Relaxed crystal structures

Cd3Ga2Ge3O12 (Ia-3d), relaxed in r2SCAN:
{"group": "Ia-3d", "cell": {"a": 12.215}, "sites": [["Cd", "24c", 0.125, 0, 0.25], ["Ga", "16a", 0, 0, 0], ["Ge", "24d", 0.375, 0, 0.25], ["O", "96h", 0.0325, 0.0498, 0.6509]]}

CdGeO3 (Pnma), relaxed in r2SCAN:
{"group": "Pbnm", "cell": {"a": 5.225, "b": 5.278, "c": 7.447}, "sites": [["Cd", "4c", 0.9921, 0.0347, 0.25], ["Ge", "4b", 0, 0.5, 0], ["O", "4c", 0.0873, 0.4746, 0.25], ["O", "8d", 0.7068, 0.2895, 0.0459]]}

Sr2TiGeO6 (P4/mmm), relaxed in r2SCAN:
{"group": "P4/mmm", "cell": {"a": 3.872, "c": 7.656}, "sites": [["Sr", "2h", 0.5, 0.5, 0.2449], ["Ge", "1a", 0, 0, 0], ["Ti", "1b", 0, 0, 0.5], ["O", "2f", 0, 0.5, 0], ["O", "2e", 0, 0.5, 0.5], ["O", "2g", 0, 0, 0.2431]]}

Sr2TiGeO6 (P4/mmm), relaxed in r2SCAN:
{"group": "P4/mmm", "cell": {"a": 3.867, "c": 15.351}, "sites": [["Sr", "1c", 0.5, 0.5, 0], ["Sr", "2h", 0.5, 0.5, 0.2446], ["Sr", "1d", 0.5, 0.5, 0.5], ["Ge", "2g", 0, 0, 0.1224], ["Ti", "2g", 0, 0, 0.3724], ["O", "1a", 0, 0, 0], ["O", "2g", 0, 0, 0.2437], ["O", "1b", 0, 0, 0.5], ["O", "4i", 0, 0.5, 0.1228], ["O", "4i", 0, 0.5, 0.3729]]}

Sr2TiGeO6 (Fm-3m), relaxed in r2SCAN:
{"group": "Fm-3m", "cell": {"a": 7.705}, "sites": [["Sr", "8c", 0.25, 0.25, 0.25], ["Ge", "4a", 0, 0, 0], ["Ti", "4b", 0.5, 0.5, 0.5], ["O", "24e", 0.2461, 0, 0]]}

Cd2TiGeO6 (P21/c), relaxed in r2SCAN:
{"group": "P2_1/c", "cell": {"a": 7.518, "b": 5.274, "c": 5.36, "beta": 89.6}, "sites": [["Cd", "4e", 0.2454, 0.9921, 0.037], ["Ge", "2c", 0, 0, 0.5], ["Ti", "2d", 0.5, 0, 0.5], ["O", "4e", 0.242, 0.0873, 0.4746], ["O", "4e", 0.0506, 0.7092, 0.2867], ["O", "4e", 0.4584, 0.6976, 0.3006]]}

Na2GeTeO6 (R3), relaxed in r2SCAN:
{"group": "R3", "cell": {"a": 5.109, "c": 15.898}, "sites": [["Na", "3a", 0, 0, 0.36], ["Na", "3a", 0, 0, 0.6428], ["Ge", "3a", 0, 0, 0.164], ["Te", "3a", 0, 0, 0.8401], ["O", "9b", 0.3224, 0.0454, 0.2375], ["O", "9b", 0.6703, 0.9502, 0.7677]]}

BaSr3Ti2Ge2O12 (P4/mmm), relaxed in r2SCAN:
{"group": "P4/mmm", "cell": {"a": 3.891, "c": 15.444}, "sites": [["Sr", "1c", 0.5, 0.5, 0], ["Sr", "2h", 0.5, 0.5, 0.2421], ["Ba", "1d", 0.5, 0.5, 0.5], ["Ge", "2g", 0, 0, 0.1211], ["Ti", "2g", 0, 0, 0.3684], ["O", "1a", 0, 0, 0], ["O", "2g", 0, 0, 0.2413], ["O", "1b", 0, 0, 0.5], ["O", "4i", 0, 0.5, 0.1215], ["O", "4i", 0, 0.5, 0.3674]]}

Sr2TiGeO6 (P4/mmm), relaxed in LDA:
{"group": "P4/mmm", "cell": {"a": 3.82, "c": 15.164}, "sites": [["Sr", "1c", 0.5, 0.5, 0], ["Sr", "2h", 0.5, 0.5, 0.2456], ["Sr", "1d", 0.5, 0.5, 0.5], ["Ge", "2g", 0, 0, 0.1227], ["Ti", "2g", 0, 0, 0.3726], ["O", "1a", 0, 0, 0], ["O", "2g", 0, 0, 0.2445], ["O", "1b", 0, 0, 0.5], ["O", "4i", 0, 0.5, 0.1233], ["O", "4i", 0, 0.5, 0.3733]]}

Sr2TiGeO6 (P4/mmm), relaxed in r2SCAN:
{"group": "P4/mmm", "cell": {"a": 5.432, "c": 3.881}, "sites": [["Sr", "2e", 0, 0.5, 0.5], ["Ge", "1a", 0, 0, 0], ["Ti", "1c", 0.5, 0.5, 0], ["O", "4j", 0.2455, 0.2455, 0], ["O", "1b", 0, 0, 0.5], ["O", "1d", 0.5, 0.5, 0.5]]}
